Relaxed structures from a DFT study of these cases:
- a 2-atom Mo cluster on bare β-Si3N4(0001)
- a single Mo adatom on bare β-Si3N4(0001)
- a 3-atom Mo cluster on bare β-Si3N4(0001)
- a 4-atom Mo cluster on bare β-Si3N4(0001)
- a 5-atom Mo cluster on bare β-Si3N4(0001)
- a 6-atom Mo cluster on bare β-Si3N4(0001)

They can include metastable forms and reference structures, such as a clean host or a free molecule. Learned potentials proposed many of the starting structures, and made any amorphous part.

A slab (H18Mo6N60Si45, net moment 2 μB), relaxed in PBEsol with the first 60 atoms held:
129
Lattice="13.1581 0 0 -6.5791 11.3953 0 0 0 25.8" pbc="T T F"
H 10.907 0.976 2
H 6.859 1.36 2
H 1.971 1.461 2
H 4.328 4.775 2
H 0.28 5.159 2
H 8.55 5.26 2
H -2.251 8.573 2
H 6.859 8.957 2
H 1.971 9.058 2
H 4.547 1.866 2.36
H -0.658 2.726 2.36
H 9.269 3.005 2.36
H -2.032 5.664 2.36
H 5.922 6.525 2.36
H 2.69 6.803 2.36
H 4.547 9.463 2.36
H -0.657 10.323 2.36
H -3.889 10.601 2.36
N 8.772 0 3.197
Si 10.487 0.212 3.197
Si 7.731 1.379 3.197
Si 1.52 2.207 3.197
N -0.204 2.392 3.197
N 4.609 2.426 3.197
N 8.752 2.779 3.197
N 2.193 3.798 3.197
Si 3.908 4.011 3.197
Si 1.152 5.177 3.197
Si 8.099 6.006 3.197
N -1.97 6.225 3.197
N 6.376 6.19 3.197
N 2.173 6.577 3.197
N -4.386 7.597 3.197
Si -2.672 7.809 3.197
Si 7.731 8.975 3.197
Si 1.52 9.804 3.197
N -0.204 9.989 3.197
N 4.609 10.023 3.197
N -4.406 10.375 3.197
N 4.386 0 4.649
N 10.985 1.02 4.649
N 1.97 1.372 4.649
N 6.782 1.406 4.649
Si 5.059 1.591 4.649
Si -1.152 2.42 4.649
Si 9.251 3.586 4.649
N -2.193 3.798 4.649
N 4.406 4.818 4.649
N 0.203 5.205 4.649
N 8.549 5.171 4.649
Si -1.52 5.39 4.649
Si 5.427 6.218 4.649
Si 2.672 7.384 4.649
N 4.386 7.597 4.649
N -2.173 8.617 4.649
N 1.97 8.969 4.649
N 6.782 9.003 4.649
Si 5.059 9.188 4.649
Si -1.152 10.017 4.649
Si -3.908 11.183 4.649
Si 10.47 0.183 6.104
Si 7.728 1.388 6.122
Si 1.568 2.232 6.075
N -0.16 2.386 6.055
N 4.609 2.42 6.108
N 8.788 2.757 6.064
Si 3.927 4.024 6.113
Si 1.16 5.236 6.127
Si 8.076 6.014 6.097
N -1.976 6.191 6.123
N 6.363 6.225 6.092
N 2.189 6.62 6.127
Si -2.653 7.804 6.126
Si 7.726 8.986 6.091
Si 1.482 9.773 6.103
N -0.244 9.983 6.125
N 4.631 10.023 6.105
N -4.42 10.407 6.117
N 2.203 3.834 6.172
N -4.377 7.594 6.161
N 2.153 11.379 6.167
N 10.934 1.042 7.512
Si -1.098 2.304 7.473
Si 9.288 3.566 7.493
N 4.482 4.842 7.549
N 8.419 5.072 7.539
N 6.768 8.9 7.546
N 4.378 0.01 7.632
N 2.01 1.431 7.567
Si 5.052 1.578 7.592
N 6.832 1.638 7.636
N -2.13 3.762 7.649
N 0.218 5.226 7.594
Si -1.488 5.412 7.614
Si 5.418 6.361 7.564
N 4.379 7.684 7.642
N -2.179 8.578 7.604
N 1.978 8.984 7.584
Si -3.929 11.175 7.648
Si 2.679 7.376 7.679
Si 5.038 9.299 7.688
Si -1.155 9.997 7.669
Mo 6.407 3.944 8.5
Si 1.369 2.398 8.811
Si 7.936 8.996 8.783
Si 1.399 10.052 8.793
N 4.756 2.63 8.939
N 9.028 2.7 8.95
N 6.426 6.043 8.94
N -0.271 2.385 9.004
N -2.191 6.124 9.019
N 2.37 6.407 9.023
N -0.203 10.104 9.047
N -4.408 10.373 9.042
Si 10.565 0.266 9.134
Si 1.157 5.275 9.103
Si -2.67 7.803 9.112
N 4.646 10.135 9.065
Si 7.735 1.479 9.248
Si 3.89 4.19 9.194
Si 8.187 5.869 9.201
N 8.786 0.05 9.288
N 2.163 3.78 9.338
N 8.72 7.567 9.273
Mo 10.969 2.969 9.717
Mo 8.291 3.774 10.546
Mo -2.58 4.933 10.613
Mo 5.853 4.912 10.621
Mo 5.938 2.608 10.668

A slab (H18Mo6N60Si45, net moment 2 μB), relaxed in rev-vdW-DF2 with the first 60 atoms held:
129
Lattice="13.1581 0 0 -6.5791 11.3953 0 0 0 25.8" pbc="T T F"
H 10.907 0.976 2
H 6.859 1.36 2
H 1.971 1.461 2
H 4.328 4.775 2
H 0.28 5.159 2
H 8.55 5.26 2
H -2.251 8.573 2
H 6.859 8.957 2
H 1.971 9.058 2
H 4.547 1.866 2.36
H -0.658 2.726 2.36
H 9.269 3.005 2.36
H -2.032 5.664 2.36
H 5.922 6.525 2.36
H 2.69 6.803 2.36
H 4.547 9.463 2.36
H -0.657 10.323 2.36
H -3.889 10.601 2.36
N 8.772 0 3.197
Si 10.487 0.212 3.197
Si 7.731 1.379 3.197
Si 1.52 2.207 3.197
N -0.204 2.392 3.197
N 4.609 2.426 3.197
N 8.752 2.779 3.197
N 2.193 3.798 3.197
Si 3.908 4.011 3.197
Si 1.152 5.177 3.197
Si 8.099 6.006 3.197
N -1.97 6.225 3.197
N 6.376 6.19 3.197
N 2.173 6.577 3.197
N -4.386 7.597 3.197
Si -2.672 7.809 3.197
Si 7.731 8.975 3.197
Si 1.52 9.804 3.197
N -0.204 9.989 3.197
N 4.609 10.023 3.197
N -4.406 10.375 3.197
N 4.386 0 4.649
N 10.985 1.02 4.649
N 1.97 1.372 4.649
N 6.782 1.406 4.649
Si 5.059 1.591 4.649
Si -1.152 2.42 4.649
Si 9.251 3.586 4.649
N -2.193 3.798 4.649
N 4.406 4.818 4.649
N 0.203 5.205 4.649
N 8.549 5.171 4.649
Si -1.52 5.39 4.649
Si 5.427 6.218 4.649
Si 2.672 7.384 4.649
N 4.386 7.597 4.649
N -2.173 8.617 4.649
N 1.97 8.969 4.649
N 6.782 9.003 4.649
Si 5.059 9.188 4.649
Si -1.152 10.017 4.649
Si -3.908 11.183 4.649
Si 10.475 0.183 6.112
Si 7.728 1.389 6.128
Si 1.565 2.233 6.08
N -0.164 2.385 6.061
N 4.614 2.419 6.115
N 8.787 2.762 6.073
Si 3.927 4.023 6.118
Si 1.158 5.238 6.135
Si 8.076 6.011 6.104
N -1.977 6.188 6.128
N 6.359 6.217 6.1
N 2.188 6.622 6.133
Si -2.653 7.802 6.132
Si 7.726 8.988 6.098
Si 1.482 9.776 6.107
N -0.244 9.984 6.129
N 4.634 10.021 6.112
N -4.42 10.409 6.123
N 2.202 3.835 6.171
N -4.378 7.592 6.161
N 2.156 11.381 6.166
N 10.938 1.031 7.53
Si -1.097 2.296 7.485
Si 9.289 3.566 7.507
N 4.376 0.004 7.639
N 2.012 1.439 7.574
Si 5.05 1.571 7.601
N 6.832 1.623 7.649
N 4.474 4.838 7.565
N 8.428 5.078 7.555
N 0.218 5.227 7.606
Si -1.487 5.414 7.625
Si 5.412 6.356 7.574
N 4.376 7.68 7.646
N -2.18 8.573 7.615
N 6.775 8.902 7.557
N 1.975 8.991 7.59
N -2.129 3.759 7.666
Si 2.671 7.384 7.69
Si 5.045 9.293 7.697
Si -1.156 9.99 7.678
Si -3.935 11.182 7.659
Mo 6.413 3.937 8.524
Si 1.377 2.383 8.844
Si 7.92 9.013 8.819
Si 1.398 10.029 8.828
N -0.265 2.379 9.015
N 4.745 2.613 8.956
N 9.017 2.705 8.969
N 6.42 6.048 8.957
N -2.181 6.124 9.038
N 2.343 6.441 9.048
Si 1.141 5.296 9.136
Si -2.654 7.804 9.136
N -0.209 10.094 9.064
N 4.66 10.116 9.086
N -4.421 10.394 9.061
Si 10.58 0.25 9.171
Si 3.883 4.171 9.211
Si 8.181 5.888 9.218
N 8.79 0.034 9.305
Si 7.741 1.466 9.267
N 2.154 3.788 9.345
N 8.726 7.582 9.285
Mo 10.975 2.961 9.752
Mo 8.295 3.796 10.584
Mo 5.935 2.591 10.708
Mo -2.552 4.937 10.664
Mo 5.825 4.915 10.657
